Relaxed surfaces of GaYZr2 (P4/mmm)

Miller indices refer to the conventional cell with roughly a = 4.5 Å, c = 4.5 Å. A slab's termination, or an adsorbate's site, needn't be the most stable one. Unless it was free, the lattice is the bulk crystal's, which may come from another functional.

A (111) slab (6 Ga, 6 Y and 12 Zr atoms), relaxed in r2SCAN:
24
Lattice="6.2902 0 0 3.1451 5.4669 0 0 0 28.1626" pbc="T T F"
Y 3.145 3.561 7.282
Zr 1.625 0.869 7.797
Zr 4.665 0.869 7.797
Ga 6.29 3.671 7.772
Ga 3.145 1.841 10.145
Zr 4.689 4.581 10.139
Zr 7.892 4.581 10.139
Y 6.29 1.877 10.316
Y 6.29 5.43 12.744
Ga 6.29 0.028 12.802
Zr 1.598 2.764 12.855
Zr 4.692 2.764 12.855
Zr 1.598 0.971 15.307
Zr 4.692 0.971 15.307
Ga 6.29 3.707 15.361
Y 3.145 3.772 15.419
Y 6.29 1.858 17.847
Ga 3.145 1.894 18.017
Zr 4.747 4.621 18.024
Zr 7.834 4.621 18.024
Ga 6.29 0.064 20.391
Zr 4.665 2.865 20.365
Zr 7.915 2.865 20.365
Y 3.145 0.174 20.88

A (100) slab (4 Ga, 4 Y and 8 Zr atoms), relaxed in r2SCAN with the first 8 atoms held:
16
Lattice="4.4479 0 0 0 4.4716 0 0 0 30.8675" pbc="T T F"
Ga 0 0 12.098
Zr 2.224 2.236 12.098
Y 2.224 0 14.322
Zr 0 2.236 14.322
Ga 0 0 16.546
Zr 2.224 2.236 16.546
Y 2.224 0 18.77
Zr 0 2.236 18.77
Zr 2.224 2.236 7.583
Ga 0 0 7.779
Zr 0 2.236 9.737
Y 2.224 0 9.846
Zr 2.224 2.236 21.017
Ga 0 0 21.062
Zr 0 2.236 22.915
Y 2.224 0 23.422

A (001) slab (3 Ga, 3 Y and 6 Zr atoms), relaxed in r2SCAN with the first 4 atoms held:
12
Lattice="4.4479 0 0 0 4.4479 0 0 0 26.479" pbc="T T F"
Zr 2.224 0 12.122
Zr 0 2.224 12.122
Ga 0 0 14.357
Y 2.224 2.224 14.357
Zr 2.224 0 7.681
Zr 0 2.224 7.681
Ga 0 0 9.759
Y 2.224 2.224 9.873
Zr 2.224 0 16.673
Zr 0 2.224 16.673
Ga 0 0 18.591
Y 2.224 2.224 19.147

A (221) slab (7 Ga, 7 Y and 14 Zr atoms), relaxed in r2SCAN:
28
Lattice="6.2902 0 0 3.1451 9.4801 0 0 0 25.6845" pbc="T T F"
Zr 3.033 1.326 8.137
Y 3.033 8.604 8.285
Ga 6.178 8.158 8.636
Zr 4.543 5.821 9.24
Zr 7.814 5.821 9.24
Y 6.178 2.931 9.495
Ga 3.033 3.324 9.972
Zr 1.496 0.515 10.604
Zr 4.571 0.515 10.604
Ga 3.033 7.402 11.241
Y 6.178 7.31 11.521
Zr 4.619 4.692 12.028
Zr 7.738 4.691 12.028
Y 3.033 2.131 12.842
Ga 6.178 2.131 12.842
Zr 4.593 9.052 13.656
Zr 7.764 9.051 13.656
Y 3.033 6.433 14.163
Ga 6.178 6.341 14.443
Zr 1.496 3.748 15.081
Zr 4.571 3.748 15.081
Ga 3.033 0.939 15.712
Y 6.178 1.332 16.19
Zr 4.669 7.922 16.445
Zr 7.688 7.922 16.445
Ga 3.033 5.585 17.049
Y 6.178 5.139 17.4
Zr 3.033 2.937 17.547

A (101) slab (10 Ga, 10 Y and 20 Zr atoms), relaxed in r2SCAN:
40
Lattice="6.307 0 0 0 8.8957 0 0 0 31.0674" pbc="T T F"
Y 3.474 6.672 7.794
Zr 4.808 2.224 8.211
Zr 6.061 4.818 9.199
Zr 6.061 8.526 9.199
Ga 3.274 0.072 9.502
Ga 3.274 4.376 9.502
Y 1.424 2.224 10.314
Y 1.615 6.672 10.798
Zr 4.662 2.224 10.913
Zr 4.754 6.672 10.928
Ga 0.025 0.027 12.302
Ga 0.025 4.421 12.302
Zr 3.13 0.089 12.479
Zr 3.13 4.359 12.479
Zr 1.571 2.224 13.829
Zr 1.538 6.672 13.904
Y 4.786 2.224 14.032
Y 4.717 6.672 13.983
Zr 0.05 0 15.534
Ga 3.204 0 15.534
Zr 0.05 4.448 15.534
Ga 3.204 4.448 15.534
Y 1.622 6.672 17.035
Y 1.69 2.224 17.084
Zr 4.869 2.224 17.163
Zr 4.836 6.672 17.238
Zr 3.278 4.537 18.589
Zr 3.278 8.807 18.589
Ga 0.076 4.475 18.766
Ga 0.076 8.868 18.766
Zr 1.654 2.224 20.14
Zr 1.745 6.672 20.155
Y 4.792 2.224 20.269
Y 4.983 6.672 20.754
Ga 3.134 4.52 21.565
Ga 3.134 8.824 21.565
Zr 0.346 0.37 21.869
Zr 0.346 4.078 21.869
Zr 1.599 6.672 22.856
Y 2.933 2.224 23.273

A (203) slab (18 Ga, 18 Y and 36 Zr atoms), relaxed in r2SCAN with the first 28 atoms held:
72
Lattice="8.8957 0 0 0 16.0634 0 0 0 26.4434" pbc="T T F"
Zr 0 1.887 11.364
Zr 4.448 1.887 11.364
Zr 2.224 9.919 11.364
Zr 6.672 9.919 11.364
Ga 0 4.979 11.984
Ga 4.448 4.979 11.984
Y 2.224 13.011 11.984
Y 6.672 13.011 11.984
Zr 2.224 0.04 12.603
Zr 6.672 0.04 12.603
Zr 0 8.071 12.603
Zr 4.448 8.071 12.603
Y 2.224 3.132 13.222
Y 6.672 3.132 13.222
Ga 0 11.163 13.222
Ga 4.448 11.163 13.222
Zr 2.224 6.224 13.841
Zr 6.672 6.224 13.841
Zr 0 14.255 13.841
Zr 4.448 14.255 13.841
Ga 0 1.284 14.46
Ga 4.448 1.284 14.46
Y 2.224 9.316 14.46
Y 6.672 9.316 14.46
Zr 0 4.376 15.079
Zr 4.448 4.376 15.079
Zr 2.224 12.408 15.079
Zr 6.672 12.408 15.079
Zr 2.222 4.512 7.71
Y 2.222 9.989 8.127
Y 6.683 10.071 8.127
Zr 0.01 13.88 8.179
Ga 0.112 2.647 8.59
Ga 4.34 2.671 8.605
Zr 8.657 5.337 8.881
Zr 4.685 5.356 8.856
Zr 2.667 13.283 8.899
Zr 6.255 13.367 8.896
Y 2.176 0.426 9.163
Y 6.738 0.471 9.166
Ga 4.474 8.688 9.682
Ga 8.871 8.727 9.719
Zr 4.478 11.582 10.135
Zr 8.883 11.604 10.107
Zr 6.656 3.67 10.198
Zr 2.229 3.675 10.274
Y 2.229 6.801 10.383
Y 6.666 6.827 10.666
Ga 4.45 14.88 10.749
Ga 8.882 14.909 10.823
Ga 4.434 7.418 15.62
Ga 0.002 7.446 15.694
Y 2.218 15.5 15.777
Y 6.677 15.525 16.061
Zr 2.208 2.593 16.245
Zr 6.677 2.588 16.169
Zr 0.03 10.745 16.309
Zr 4.435 10.723 16.336
Ga 4.423 13.6 16.725
Ga 0.026 13.639 16.762
Y 2.29 5.792 17.278
Y 6.624 5.837 17.281
Zr 1.807 8.96 17.547
Zr 7.115 9.043 17.544
Zr 0.238 0.907 17.588
Zr 4.209 0.927 17.563
Ga 8.788 3.593 17.838
Ga 4.56 3.616 17.854
Zr 4.458 8.447 18.265
Y 2.235 12.256 18.316
Y 6.67 12.338 18.316
Zr 6.67 1.751 18.734

A (212) slab (14 Ga, 14 Y and 28 Zr atoms), relaxed in r2SCAN:
56
Lattice="6.307 0 0 0.0335 18.8763 0 0 0 25.7028" pbc="T T F"
Y 3.863 17.22 7.79
Zr 1.824 7.934 8.205
Zr 2.882 10.647 8.401
Ga 0.158 10.519 8.476
Zr 6.131 0.979 8.577
Ga 3.26 1.148 8.583
Y 1.51 3.716 8.913
Y 4.738 13.215 8.917
Zr 4.765 3.522 9.201
Zr 1.651 13.025 9.191
Zr 6.213 15.855 9.924
Ga 0.156 6.249 10.021
Y 4.698 8.719 10.11
Ga 3.255 15.683 10.105
Zr 3.011 6.151 10.169
Y 1.644 18.309 10.524
Zr 1.558 8.966 10.721
Zr 4.803 18.404 10.688
Zr 6.325 11.543 11.2
Ga 3.207 11.552 11.243
Ga 0.061 2.121 11.299
Zr 3.162 2.17 11.344
Y 4.804 4.697 12.094
Zr 4.753 14.137 12.106
Y 1.574 14.161 12.068
Zr 1.589 4.677 12.281
Zr 0.05 7.353 12.851
Ga 3.204 7.353 12.851
Ga 0.067 16.791 12.851
Zr 3.221 16.791 12.851
Zr 4.819 10.029 13.422
Y 4.834 0.546 13.634
Zr 1.655 0.569 13.597
Y 1.603 10.009 13.609
Zr 3.245 12.537 14.359
Ga 0.039 12.585 14.403
Zr 0.083 3.163 14.503
Ga 3.201 3.155 14.459
Zr 4.849 5.74 14.981
Zr 1.638 15.179 15.015
Y 4.797 15.273 15.179
Zr 3.397 8.555 15.533
Y 1.71 5.987 15.593
Ga 3.186 17.899 15.598
Ga 6.252 8.457 15.681
Zr 0.229 17.727 15.779
Zr 4.756 1.681 16.512
Zr 1.643 11.184 16.502
Y 1.67 1.491 16.786
Y 4.898 10.99 16.79
Ga 3.147 13.558 17.12
Zr 0.277 13.728 17.126
Ga 6.25 4.187 17.227
Zr 3.526 4.059 17.302
Zr 4.583 6.773 17.498
Y 2.579 16.362 17.913

A (113) slab (8 Ga, 8 Y and 16 Zr atoms), relaxed in r2SCAN with the first 12 atoms held:
32
Lattice="6.2902 0 0 3.1451 10.4413 0 0 0 26.0754" pbc="T T F"
Zr 1.573 1.451 11.691
Zr 4.718 1.451 11.691
Ga 3.145 6.672 11.691
Y 6.29 6.672 11.691
Y 3.145 3.83 13.038
Ga 6.29 3.83 13.038
Zr 4.718 9.051 13.038
Zr 7.863 9.051 13.038
Ga 3.145 0.988 14.385
Y 6.29 0.988 14.385
Zr 4.718 6.209 14.385
Zr 7.863 6.209 14.385
Zr 4.745 9.904 7.928
Zr 7.836 9.904 7.928
Y 3.145 2.033 8.642
Ga 6.29 1.805 9.141
Zr 4.7 7.189 9.08
Zr 7.881 7.189 9.08
Ga 6.29 9.51 10.342
Zr 1.529 4.24 10.406
Zr 4.761 4.24 10.406
Y 3.145 9.46 10.473
Ga 3.145 8.602 15.618
Zr 1.578 3.413 15.722
Zr 4.712 3.413 15.722
Y 6.29 8.558 16.015
Ga 6.29 5.631 16.788
Zr 1.624 0.727 17.054
Zr 4.666 0.727 17.054
Y 3.145 6.001 17.309
Ga 3.145 2.895 18.077
Y 6.29 3.227 18.556

A (311) slab (8 Ga, 8 Y and 16 Zr atoms), relaxed in r2SCAN:
32
Lattice="6.307 0 0 3.1032 10.4538 0 0 0 24.6921" pbc="T T F"
Y 7.989 9.908 7.583
Zr 6.519 4.383 7.79
Zr 1.73 0.088 7.904
Ga 3.038 4.797 7.977
Y 4.616 7.357 8.522
Zr 3.17 2.049 8.878
Ga 6.289 1.898 9.129
Zr 7.782 6.997 9.146
Zr 4.839 4.359 10.232
Ga 6.286 9.519 10.219
Zr 3.144 9.506 10.334
Y 1.632 4.184 10.585
Zr 6.208 6.725 11.526
Ga 3.176 6.716 11.562
Y 4.618 1.498 11.676
Zr 1.501 1.335 11.762
Zr 7.943 9.089 12.93
Y 4.826 8.925 13.016
Ga 6.267 3.708 13.13
Zr 3.235 3.698 13.166
Y 7.811 6.24 14.107
Zr 6.299 0.918 14.359
Ga 3.157 0.904 14.473
Zr 4.605 6.065 14.46
Zr 1.661 3.427 15.546
Ga 3.155 8.526 15.563
Zr 6.274 8.375 15.814
Y 4.828 3.067 16.17
Ga 6.405 5.626 16.715
Zr 7.713 10.336 16.788
Zr 2.925 6.041 16.902
Y 1.455 0.516 17.109

A (110) slab (5 Ga, 5 Y and 10 Zr atoms), relaxed in r2SCAN:
20
Lattice="4.4716 0 0 0 6.2902 0 0 0 31.0256" pbc="T T F"
Zr 2.236 2.987 8.11
Y 0 6.133 8.967
Ga 0 2.986 9.523
Zr 2.236 1.408 10.771
Zr 2.236 4.566 10.77
Ga 0 6.132 12.227
Y 0 2.988 12.508
Zr 2.236 1.395 13.917
Zr 2.236 4.582 13.915
Ga 0 2.988 15.513
Y 0 6.133 15.513
Zr 2.236 1.395 17.109
Zr 2.236 4.582 17.111
Y 0 2.988 18.517
Ga 0 6.132 18.799
Zr 2.236 1.408 20.254
Zr 2.236 4.566 20.256
Ga 0 2.986 21.503
Y 0 6.133 22.059
Zr 2.236 2.987 22.916

A (112) slab (14 Ga, 14 Y and 28 Zr atoms), relaxed in r2SCAN:
56
Lattice="6.2902 0 0 0 15.4353 0 0 0 28.0559" pbc="T T F"
Zr 1.645 15.333 7.967
Zr 4.645 15.333 7.967
Y 3.145 2.551 8.213
Y 3.145 10.064 8.383
Ga 0 2.411 8.685
Ga 0 10.642 8.88
Zr 1.474 4.975 9.472
Zr 4.816 4.975 9.472
Zr 1.588 12.895 9.632
Zr 4.702 12.895 9.632
Y 0 7.739 9.97
Ga 3.145 0.028 10.429
Ga 3.145 7.763 10.391
Y 0 15.392 10.585
Zr 1.574 2.598 11.246
Zr 4.716 2.598 11.246
Zr 1.611 10.316 11.228
Zr 4.679 10.316 11.228
Ga 0 5.171 12.064
Y 3.145 5.181 12.121
Ga 0 12.899 12.305
Y 3.145 12.892 12.373
Zr 1.526 7.758 12.987
Zr 4.764 7.758 12.987
Zr 1.573 0.04 13.229
Zr 4.717 0.04 13.229
Y 0 2.618 14.028
Ga 3.145 2.618 14.028
Y 0 10.336 14.028
Ga 3.145 10.336 14.028
Zr 1.573 5.196 14.827
Zr 4.717 5.196 14.827
Zr 1.526 12.914 15.069
Zr 4.764 12.914 15.069
Y 3.145 7.78 15.683
Ga 0 7.773 15.751
Y 3.145 0.056 15.935
Ga 0 0.065 15.992
Zr 1.574 2.639 16.81
Zr 4.716 2.639 16.81
Zr 1.611 10.356 16.828
Zr 4.679 10.356 16.828
Y 0 5.28 17.471
Ga 3.145 5.208 17.627
Ga 3.145 12.908 17.665
Y 0 12.933 18.086
Zr 1.588 7.777 18.424
Zr 4.702 7.777 18.424
Zr 1.474 0.262 18.584
Zr 4.816 0.262 18.584
Ga 0 10.03 19.176
Ga 0 2.825 19.371
Y 3.145 10.608 19.673
Y 3.145 2.686 19.843
Zr 1.645 5.339 20.089
Zr 4.645 5.339 20.089

A (211) slab (14 Ga, 14 Y and 28 Zr atoms), relaxed in r2SCAN:
56
Lattice="6.307 0 0 -0.0671 15.4352 0 0 0 28.0221" pbc="T T F"
Zr 0.113 12.653 7.946
Ga 3.1 12.946 7.999
Y 4.755 0.079 8.215
Y 4.826 7.655 8.492
Zr 1.68 8.278 8.762
Zr 1.545 15.393 8.755
Zr 3.143 10.374 9.443
Zr 3.145 2.43 9.493
Ga 0.026 2.455 9.51
Ga 6.26 10.313 9.616
Y 1.402 5.266 9.859
Zr 4.781 12.865 10.415
Zr 4.604 5.156 10.488
Y 1.592 12.824 10.616
Ga 3.207 0.013 11.244
Ga 3.142 7.725 11.198
Zr -0.036 15.43 11.248
Zr -0.033 7.713 11.295
Zr 1.622 2.584 12.038
Y 4.752 2.541 12.187
Zr 1.567 10.221 12.266
Y 4.699 10.322 12.317
Zr 3.11 5.15 12.946
Ga 0.011 5.15 12.957
Ga -0.012 12.823 13.214
Zr 3.131 12.85 13.209
Y 1.568 7.697 14.011
Zr 4.722 7.697 14.011
Y 1.535 15.415 14.011
Zr 4.688 15.415 14.011
Zr 0.006 2.544 14.813
Ga 3.148 2.571 14.808
Zr 0.027 10.245 15.076
Ga 3.126 10.244 15.065
Y 4.745 5.072 15.705
Zr 1.57 5.173 15.756
Y 4.692 12.854 15.835
Zr 1.515 12.81 15.984
Zr 3.17 7.681 16.727
Ga -0.005 7.669 16.824
Zr 3.105 15.399 16.774
Ga 6.237 15.381 16.778
Y 1.545 2.571 17.406
Zr 4.839 10.238 17.534
Zr 4.663 2.529 17.607
Y 1.735 10.128 18.163
Ga 3.183 5.081 18.406
Ga 3.111 12.939 18.512
Zr -0.008 12.964 18.529
Zr -0.007 5.021 18.579
Zr 1.592 0.001 19.268
Zr 1.457 7.116 19.26
Y 4.618 7.74 19.53
Y 4.689 15.315 19.807
Ga 0.036 2.448 20.023
Zr 3.024 2.741 20.076
